Relaxed structures: Fm-3m Li2S(110) on Pnma CsPbBr3(010)

6 cells of Li2S(110) on 2 of CsPbBr3(010), with [1-10] along [001]; the film is strained by −0.7% and −0.8% in the plane and +0.4% along its normal. The learned potential PET-MAD placed the film on the substrate, for up to three pairs of terminations. DFT then relaxed up to 6 Å on each side of the interface, with the rest of the substrate held and the rest of the film rigid, and the same atoms of each slab alone.

The interface (48 Br, 16 Cs, 108 Li, 16 Pb and 54 S atoms), relaxed in r2SCAN+rVV10:
242
Lattice="7.9385 0 0 0 16.858 0 0 0 53.76" pbc="T T F"
Br 0.334 0.029 7.212
Br 3.622 4.257 7.217
Br 0.334 8.458 7.212
Br 3.622 12.686 7.217
Cs 7.91 3.66 7.499
Cs 4.011 7.874 7.499
Cs 7.91 12.089 7.499
Cs 4.011 16.303 7.499
Br 5.485 1.664 9.819
Br 6.424 5.88 9.821
Br 5.485 10.093 9.819
Br 6.424 14.309 9.821
Pb 3.96 4.213 10.14
Pb 0.011 8.424 10.136
Pb 3.96 12.642 10.14
Pb 0.011 16.853 10.136
Br 1.503 2.573 10.609
Br 2.468 6.785 10.608
Br 1.503 11.002 10.609
Br 2.468 15.214 10.608
Cs 3.791 0.582 13.171
Br 4.482 4.184 13.171
Cs 0.179 4.796 13.171
Br 7.426 8.398 13.171
Cs 3.791 9.011 13.171
Br 4.482 12.613 13.171
Cs 0.179 13.225 13.171
Br 7.426 16.827 13.171
Br 1.507 2.561 15.702
Br 2.463 6.776 15.702
Br 1.507 10.99 15.702
Br 2.463 15.204 15.702
Pb 0 0 16.11
Pb 3.969 4.215 16.11
Pb 0 8.429 16.11
Pb 3.969 12.643 16.11
Br 5.476 1.653 16.518
Br 6.432 5.868 16.518
Br 5.476 10.083 16.518
Br 6.432 14.297 16.518
Br 0.513 0.031 19.049
Cs 7.76 3.633 19.049
Br 3.457 4.245 19.049
Cs 4.148 7.847 19.049
Br 0.513 8.46 19.049
Cs 7.76 12.062 19.049
Br 3.457 12.674 19.049
Cs 4.148 16.276 19.049
Br 5.476 1.653 21.58
Br 6.432 5.868 21.58
Br 5.476 10.083 21.58
Br 6.432 14.297 21.58
Pb 0 0 21.988
Pb 3.969 4.215 21.988
Pb 0 8.429 21.988
Pb 3.969 12.643 21.988
Br 1.507 2.561 22.397
Br 2.463 6.776 22.397
Br 1.507 10.99 22.397
Br 2.463 15.204 22.397
Cs 3.75 9.188 24.784
Br 4.027 3.445 25.011
Br 7.43 9.455 24.977
Br 4.305 12.877 24.964
Cs 0.124 13.08 25.031
Br 7.576 16.779 24.984
Cs 7.715 3.736 25.078
Cs 3.881 16.729 25.27
Br 1.797 6.526 26.199
Br 5.825 6.482 26.15
Pb 7.708 8.103 27.541
Pb 3.808 4.971 27.615
Br 1.662 10.618 27.763
Pb 7.779 0.412 28.137
Pb 3.931 12.348 28.062
Br 1.859 14.802 28.349
Br 1.638 3.017 28.367
Br 5.961 2.98 28.395
Br 5.842 14.948 28.419
Br 5.153 9.467 28.463
Li 1.599 4.834 30.365
Li 5.841 4.868 30.423
S 3.723 6.167 30.407
S 7.68 6.416 30.403
Li 5.596 7.707 30.425
Li 1.672 10.684 30.436
Li 1.853 1.987 30.646
Li 5.661 1.987 30.648
Li 1.808 7.547 30.597
Li 5.743 10.647 30.608
Li 1.592 13.382 30.576
Li 5.847 13.412 30.639
Li 1.922 16.116 30.64
S 7.663 11.972 30.696
S 3.716 12.089 30.703
Li 5.619 16.152 30.666
S 7.743 0.592 30.758
S 3.755 0.665 30.75
S 1.765 9.107 32.444
S 1.729 3.535 32.523
S 5.745 3.532 32.53
Li 3.73 4.89 32.471
Li 7.706 4.983 32.511
Li 3.749 7.674 32.525
Li 7.668 7.737 32.464
S 5.685 9.11 32.514
Li 3.74 2.099 32.616
Li 7.713 2.146 32.625
Li 3.716 10.519 32.573
Li 7.702 10.541 32.563
Li 7.701 13.299 32.649
S 1.748 14.737 32.632
Li 3.732 13.414 32.665
S 5.724 14.75 32.651
Li 7.715 16.074 32.688
Li 3.738 16.181 32.672
S 3.73 6.313 34.549
Li 1.747 7.729 34.538
S 3.734 0.724 34.643
S 7.706 0.715 34.609
Li 1.751 2.123 34.584
Li 5.721 2.123 34.585
Li 1.744 4.913 34.556
Li 5.721 4.915 34.555
S 7.702 6.338 34.551
Li 5.714 7.73 34.558
Li 1.747 10.508 34.566
Li 5.714 10.509 34.57
S 3.729 11.915 34.595
S 7.704 11.902 34.626
Li 1.741 13.324 34.61
Li 5.724 13.322 34.614
Li 1.757 16.163 34.614
Li 5.715 16.169 34.62
Li 3.733 2.103 36.601
Li 7.702 2.103 36.601
S 1.748 3.508 36.601
S 5.718 3.508 36.601
Li 3.733 4.913 36.601
Li 7.702 4.913 36.601
Li 3.733 7.723 36.601
Li 7.702 7.723 36.601
S 1.748 9.128 36.601
S 5.718 9.128 36.601
Li 3.733 10.533 36.601
Li 7.702 10.533 36.601
Li 3.733 13.342 36.601
Li 7.702 13.342 36.601
S 1.748 14.747 36.601
S 5.718 14.747 36.601
Li 3.733 16.152 36.601
Li 7.702 16.152 36.601
S 3.733 0.699 38.611
S 7.702 0.699 38.611
Li 1.748 2.103 38.611
Li 5.718 2.103 38.611
Li 1.748 4.913 38.611
Li 5.718 4.913 38.611
S 3.733 6.318 38.611
S 7.702 6.318 38.611
Li 1.748 7.723 38.611
Li 5.718 7.723 38.611
Li 1.748 10.533 38.611
Li 5.718 10.533 38.611
S 3.733 11.937 38.611
S 7.702 11.937 38.611
Li 1.748 13.342 38.611
Li 5.718 13.342 38.611
Li 1.748 16.152 38.611
Li 5.718 16.152 38.611
Li 3.733 2.103 40.62
Li 7.702 2.103 40.62
S 1.748 3.508 40.62
S 5.718 3.508 40.62
Li 3.733 4.913 40.62
Li 7.702 4.913 40.62
Li 3.733 7.723 40.62
Li 7.702 7.723 40.62
S 1.748 9.128 40.62
S 5.718 9.128 40.62
Li 3.733 10.533 40.62
Li 7.702 10.533 40.62
Li 3.733 13.342 40.62
Li 7.702 13.342 40.62
S 1.748 14.747 40.62
S 5.718 14.747 40.62
Li 3.733 16.152 40.62
Li 7.702 16.152 40.62
S 3.734 0.699 42.6
S 7.704 0.699 42.6
Li 1.75 2.103 42.617
Li 5.719 2.103 42.617
Li 1.749 4.914 42.618
Li 5.719 4.914 42.618
S 3.734 6.318 42.6
S 7.704 6.318 42.6
Li 1.75 7.723 42.617
Li 5.719 7.723 42.617
Li 1.749 10.533 42.618
Li 5.719 10.533 42.618
S 3.734 11.938 42.6
S 7.704 11.938 42.6
Li 1.75 13.342 42.617
Li 5.719 13.342 42.617
Li 1.749 16.152 42.618
Li 5.719 16.152 42.618
Li 3.735 2.085 44.612
Li 7.704 2.085 44.612
Li 3.732 4.933 44.613
Li 7.701 4.933 44.613
Li 3.735 7.704 44.612
Li 7.704 7.704 44.612
Li 3.732 10.553 44.613
Li 7.701 10.553 44.613
Li 3.735 13.323 44.612
Li 7.704 13.323 44.612
Li 3.732 16.172 44.613
Li 7.701 16.172 44.613
S 1.75 3.509 44.653
S 5.719 3.509 44.653
S 1.75 9.128 44.653
S 5.719 9.128 44.653
S 1.75 14.748 44.653
S 5.719 14.748 44.653
Li 1.75 1.961 46.524
Li 5.72 1.961 46.524
Li 1.751 5.054 46.528
Li 5.72 5.054 46.528
Li 1.75 7.58 46.524
Li 5.72 7.58 46.524
Li 1.751 10.674 46.528
Li 5.72 10.674 46.528
Li 1.75 13.2 46.524
Li 5.72 13.2 46.524
Li 1.751 16.293 46.528
Li 5.72 16.293 46.528
S 3.737 0.699 46.594
S 7.706 0.699 46.594
S 3.737 6.318 46.594
S 7.706 6.318 46.594
S 3.737 11.937 46.594
S 7.706 11.937 46.594

The strained slab of Fm-3m Li2S(110) alone (108 Li and 54 S atoms), relaxed in r2SCAN+rVV10:
162
Lattice="7.9385 0 0 0 16.858 0 0 0 30.24" pbc="T T F"
S 3.736 0.699 7.138
S 7.705 0.699 7.142
S 3.738 6.315 7.139
S 7.705 6.316 7.139
S 3.736 11.937 7.14
S 7.705 11.935 7.139
Li 1.748 1.96 7.209
Li 5.719 1.96 7.207
Li 1.75 5.053 7.206
Li 5.72 5.052 7.201
Li 1.75 7.577 7.209
Li 5.719 7.577 7.209
Li 1.75 10.669 7.202
Li 5.718 10.672 7.205
Li 1.748 13.197 7.211
Li 5.718 13.198 7.21
Li 1.749 16.291 7.204
Li 5.719 16.292 7.205
Li 3.736 2.087 9.117
Li 7.707 2.089 9.119
S 1.748 3.509 9.079
S 5.717 3.508 9.079
Li 3.733 4.93 9.116
Li 7.7 4.927 9.117
Li 3.736 7.702 9.119
Li 7.703 7.703 9.118
S 1.748 9.125 9.079
S 5.718 9.125 9.079
Li 3.732 10.547 9.119
Li 7.701 10.549 9.117
Li 3.733 13.325 9.118
Li 7.702 13.325 9.118
S 1.748 14.746 9.077
S 5.717 14.746 9.078
Li 3.731 16.17 9.118
Li 7.701 16.171 9.118
S 3.733 0.697 11.13
S 7.703 0.697 11.131
Li 1.749 2.103 11.113
Li 5.716 2.1 11.114
Li 1.747 4.911 11.114
Li 5.716 4.909 11.111
S 3.732 6.316 11.13
S 7.701 6.316 11.13
Li 1.746 7.72 11.114
Li 5.716 7.72 11.115
Li 1.747 10.53 11.113
Li 5.717 10.531 11.111
S 3.732 11.935 11.131
S 7.701 11.935 11.13
Li 1.746 13.34 11.114
Li 5.714 13.341 11.115
Li 1.746 16.149 11.112
Li 5.719 16.151 11.112
Li 3.73 2.101 13.109
Li 7.7 2.101 13.109
S 1.746 3.506 13.109
S 5.715 3.506 13.109
Li 3.73 4.91 13.109
Li 7.7 4.91 13.109
Li 3.73 7.72 13.109
Li 7.7 7.72 13.109
S 1.746 9.125 13.109
S 5.715 9.125 13.109
Li 3.73 10.53 13.109
Li 7.7 10.53 13.109
Li 3.73 13.339 13.109
Li 7.7 13.339 13.109
S 1.746 14.744 13.109
S 5.715 14.744 13.109
Li 3.73 16.149 13.109
Li 7.7 16.149 13.109
S 3.73 0.696 15.119
S 7.7 0.696 15.119
Li 1.746 2.101 15.119
Li 5.715 2.101 15.119
Li 1.746 4.91 15.119
Li 5.715 4.91 15.119
S 3.73 6.315 15.119
S 7.7 6.315 15.119
Li 1.746 7.72 15.119
Li 5.715 7.72 15.119
Li 1.746 10.53 15.119
Li 5.715 10.53 15.119
S 3.73 11.934 15.119
S 7.7 11.934 15.119
Li 1.746 13.339 15.119
Li 5.715 13.339 15.119
Li 1.746 16.149 15.119
Li 5.715 16.149 15.119
Li 3.73 2.101 17.128
Li 7.7 2.101 17.128
S 1.746 3.506 17.128
S 5.715 3.506 17.128
Li 3.73 4.91 17.128
Li 7.7 4.91 17.128
Li 3.73 7.72 17.128
Li 7.7 7.72 17.128
S 1.746 9.125 17.128
S 5.715 9.125 17.128
Li 3.73 10.53 17.128
Li 7.7 10.53 17.128
Li 3.73 13.339 17.128
Li 7.7 13.339 17.128
S 1.746 14.744 17.128
S 5.715 14.744 17.128
Li 3.73 16.149 17.128
Li 7.7 16.149 17.128
S 3.732 0.696 19.108
S 7.701 0.696 19.108
Li 1.747 2.101 19.125
Li 5.716 2.101 19.125
Li 1.747 4.911 19.126
Li 5.716 4.911 19.126
S 3.732 6.315 19.108
S 7.701 6.315 19.108
Li 1.747 7.72 19.125
Li 5.716 7.72 19.125
Li 1.747 10.53 19.126
Li 5.716 10.53 19.126
S 3.732 11.935 19.108
S 7.701 11.935 19.108
Li 1.747 13.339 19.125
Li 5.716 13.339 19.125
Li 1.747 16.15 19.126
Li 5.716 16.15 19.126
Li 3.732 2.082 21.12
Li 7.701 2.082 21.12
Li 3.729 4.93 21.121
Li 7.699 4.93 21.121
Li 3.732 7.701 21.12
Li 7.701 7.701 21.12
Li 3.729 10.55 21.121
Li 7.699 10.55 21.121
Li 3.732 13.32 21.12
Li 7.701 13.32 21.12
Li 3.729 16.169 21.121
Li 7.699 16.169 21.121
S 1.747 3.506 21.161
S 5.716 3.506 21.161
S 1.747 9.126 21.161
S 5.716 9.126 21.161
S 1.747 14.745 21.161
S 5.716 14.745 21.161
Li 1.748 1.958 23.032
Li 5.717 1.958 23.032
Li 1.748 5.052 23.037
Li 5.717 5.052 23.037
Li 1.748 7.577 23.032
Li 5.717 7.577 23.032
Li 1.748 10.671 23.037
Li 5.717 10.671 23.037
Li 1.748 13.197 23.032
Li 5.717 13.197 23.032
Li 1.748 16.29 23.037
Li 5.717 16.29 23.037
S 3.734 0.696 23.102
S 7.703 0.696 23.102
S 3.734 6.315 23.102
S 7.703 6.315 23.102
S 3.734 11.935 23.102
S 7.703 11.935 23.102

The interface (48 Br, 16 Cs, 108 Li, 16 Pb and 54 S atoms), relaxed in r2SCAN+rVV10:
242
Lattice="7.9385 0 0 0 16.858 0 0 0 53.76" pbc="T T F"
Br 1.505 2.503 7.176
Br 2.477 6.724 7.176
Br 1.505 10.932 7.176
Br 2.477 15.153 7.176
Pb 3.928 4.142 7.399
Pb 0.044 8.354 7.399
Pb 3.928 12.571 7.399
Pb 0.044 16.783 7.399
Br 5.606 1.722 7.957
Br 6.309 5.936 7.964
Br 5.606 10.151 7.957
Br 6.309 14.365 7.964
Br 0.515 0.004 10.225
Br 3.457 4.221 10.229
Br 0.515 8.433 10.225
Br 3.457 12.65 10.229
Cs 7.768 3.653 10.275
Cs 4.153 7.87 10.274
Cs 7.768 12.082 10.275
Cs 4.153 16.299 10.274
Br 5.476 1.653 12.821
Br 6.432 5.868 12.821
Br 5.476 10.083 12.821
Br 6.432 14.297 12.821
Pb 0 0 13.229
Pb 3.969 4.215 13.229
Pb 0 8.429 13.229
Pb 3.969 12.643 13.229
Br 1.507 2.561 13.638
Br 2.463 6.776 13.638
Br 1.507 10.99 13.638
Br 2.463 15.204 13.638
Cs 3.791 0.582 16.169
Br 4.482 4.184 16.169
Cs 0.179 4.796 16.169
Br 7.426 8.398 16.169
Cs 3.791 9.011 16.169
Br 4.482 12.613 16.169
Cs 0.179 13.225 16.169
Br 7.426 16.827 16.169
Br 1.507 2.561 18.7
Br 2.463 6.776 18.7
Br 1.507 10.99 18.7
Br 2.463 15.204 18.7
Pb 0 0 19.108
Pb 3.969 4.215 19.108
Pb 0 8.429 19.108
Pb 3.969 12.643 19.108
Br 5.476 1.653 19.516
Br 6.432 5.868 19.516
Br 5.476 10.083 19.516
Br 6.432 14.297 19.516
Br 0.513 0.031 22.047
Cs 7.76 3.633 22.047
Br 3.457 4.245 22.047
Cs 4.148 7.847 22.047
Br 0.513 8.46 22.047
Cs 7.76 12.062 22.047
Br 3.457 12.674 22.047
Cs 4.148 16.276 22.047
Br 6.343 5.926 24.373
Br 5.437 10.095 24.545
Br 6.333 14.302 24.585
Br 5.656 1.729 24.761
Br 2.299 6.649 24.871
Pb 3.974 4.295 24.952
Pb 7.886 8.383 25.027
Pb 0.054 16.788 25.013
Br 1.723 2.328 25.086
Pb 3.893 12.545 25.117
Br 1.41 10.998 25.419
Br 2.523 15.197 25.591
Cs 7.7 4.101 27.412
Cs 3.901 8.487 27.482
Cs 7.909 13.406 27.709
Br 4.063 4.878 27.821
Br 7.684 7.561 27.796
Cs 3.764 0.918 27.873
Br 4.286 12.019 28.131
Br 7.78 0.448 28.176
Li 3.982 13.289 30.335
Li 3.961 4.724 30.381
Li 7.912 7.717 30.382
Li 7.919 16.041 30.441
Li 7.91 1.935 30.493
Li 3.98 10.459 30.518
S 1.952 3.311 30.596
S 5.96 3.323 30.635
S 1.998 9.058 30.606
S 1.97 14.65 30.579
S 5.959 14.653 30.62
S 5.911 9.054 30.662
Li 7.918 10.281 30.757
Li 7.928 4.542 30.903
Li 3.958 7.851 30.92
Li 3.967 15.794 30.945
Li 3.96 2.248 31.043
Li 7.932 13.537 31.071
S 7.927 6.189 32.55
S 3.954 0.562 32.638
S 7.927 0.553 32.568
Li 1.891 1.975 32.619
Li 6.019 1.974 32.632
Li 2.02 4.765 32.574
Li 5.892 4.771 32.585
S 3.952 6.179 32.551
Li 1.913 7.625 32.567
Li 5.995 7.622 32.587
Li 2.018 10.405 32.591
Li 5.9 10.408 32.614
S 3.959 11.838 32.552
S 7.932 11.823 32.614
Li 2.063 13.237 32.589
Li 5.862 13.236 32.6
Li 1.911 16.008 32.603
Li 6.004 16.01 32.618
Li 3.954 1.981 34.629
Li 7.926 1.974 34.627
S 1.97 3.384 34.618
S 5.941 3.384 34.624
Li 3.954 4.8 34.612
Li 7.926 4.797 34.593
Li 3.954 7.593 34.59
Li 7.927 7.589 34.611
S 1.972 8.999 34.617
S 5.941 8.999 34.629
Li 3.955 10.412 34.605
Li 7.928 10.404 34.616
Li 3.957 13.205 34.616
Li 7.928 13.213 34.616
S 1.973 14.62 34.621
S 5.942 14.62 34.629
Li 3.955 16.019 34.632
Li 7.928 16.026 34.624
S 3.956 0.572 36.629
S 7.926 0.572 36.629
Li 1.972 1.977 36.629
Li 5.941 1.977 36.629
Li 1.972 4.787 36.629
Li 5.941 4.787 36.629
S 3.956 6.191 36.629
S 7.926 6.191 36.629
Li 1.972 7.596 36.629
Li 5.941 7.596 36.629
Li 1.972 10.406 36.629
Li 5.941 10.406 36.629
S 3.956 11.811 36.629
S 7.926 11.811 36.629
Li 1.972 13.216 36.629
Li 5.941 13.216 36.629
Li 1.972 16.025 36.629
Li 5.941 16.025 36.629
Li 3.956 1.977 38.639
Li 7.926 1.977 38.639
S 1.972 3.382 38.639
S 5.941 3.382 38.639
Li 3.956 4.787 38.639
Li 7.926 4.787 38.639
Li 3.956 7.596 38.639
Li 7.926 7.596 38.639
S 1.972 9.001 38.639
S 5.941 9.001 38.639
Li 3.956 10.406 38.639
Li 7.926 10.406 38.639
Li 3.956 13.216 38.639
Li 7.926 13.216 38.639
S 1.972 14.62 38.639
S 5.941 14.62 38.639
Li 3.956 16.025 38.639
Li 7.926 16.025 38.639
S 3.956 0.572 40.648
S 7.926 0.572 40.648
Li 1.972 1.977 40.648
Li 5.941 1.977 40.648
Li 1.972 4.787 40.648
Li 5.941 4.787 40.648
S 3.956 6.191 40.648
S 7.926 6.191 40.648
Li 1.972 7.596 40.648
Li 5.941 7.596 40.648
Li 1.972 10.406 40.648
Li 5.941 10.406 40.648
S 3.956 11.811 40.648
S 7.926 11.811 40.648
Li 1.972 13.216 40.648
Li 5.941 13.216 40.648
Li 1.972 16.025 40.648
Li 5.941 16.025 40.648
Li 3.957 1.978 42.646
Li 7.927 1.978 42.646
S 1.973 3.382 42.628
S 5.942 3.382 42.628
Li 3.957 4.787 42.644
Li 7.927 4.787 42.644
Li 3.957 7.597 42.646
Li 7.927 7.597 42.646
S 1.973 9.001 42.628
S 5.942 9.001 42.628
Li 3.957 10.406 42.644
Li 7.927 10.406 42.644
Li 3.957 13.216 42.646
Li 7.927 13.216 42.646
S 1.973 14.621 42.628
S 5.942 14.621 42.628
Li 3.957 16.025 42.644
Li 7.927 16.025 42.644
Li 1.971 1.997 44.641
Li 5.94 1.997 44.641
Li 1.974 4.768 44.64
Li 5.943 4.768 44.64
Li 1.971 7.616 44.641
Li 5.94 7.616 44.641
Li 1.974 10.387 44.64
Li 5.943 10.387 44.64
Li 1.971 13.236 44.641
Li 5.94 13.236 44.641
Li 1.974 16.006 44.64
Li 5.943 16.006 44.64
S 3.958 0.573 44.68
S 7.927 0.573 44.68
S 3.958 6.192 44.68
S 7.927 6.192 44.68
S 3.958 11.812 44.68
S 7.927 11.812 44.68
Li 3.959 2.118 46.556
Li 7.928 2.118 46.556
S 1.976 3.382 46.622
S 5.945 3.382 46.622
Li 3.958 4.644 46.552
Li 7.927 4.644 46.552
Li 3.959 7.738 46.556
Li 7.928 7.738 46.556
S 1.976 9.001 46.622
S 5.945 9.001 46.622
Li 3.958 10.263 46.552
Li 7.927 10.263 46.552
Li 3.959 13.357 46.556
Li 7.928 13.357 46.556
S 1.976 14.621 46.622
S 5.945 14.621 46.622
Li 3.958 15.883 46.552
Li 7.927 15.883 46.552
